Relaxed crystal structures

LiTlO2 (R-3m), relaxed in r2SCAN+rVV10:
{"group": "R-3m", "cell": {"a": 3.397, "c": 17.741}, "sites": [["Tl", "3a", 0, 0, 0], ["Li", "3b", 0, 0, 0.5], ["O", "6c", 0, 0, 0.1085]]}

AuGaO2 (R-3m), relaxed in r2SCAN+rVV10:
{"group": "R-3m", "cell": {"a": 2.989, "c": 18.449}, "sites": [["Au", "3a", 0, 0, 0], ["Ga", "3b", 0, 0, 0.5], ["O", "6c", 0, 0, 0.113]]}
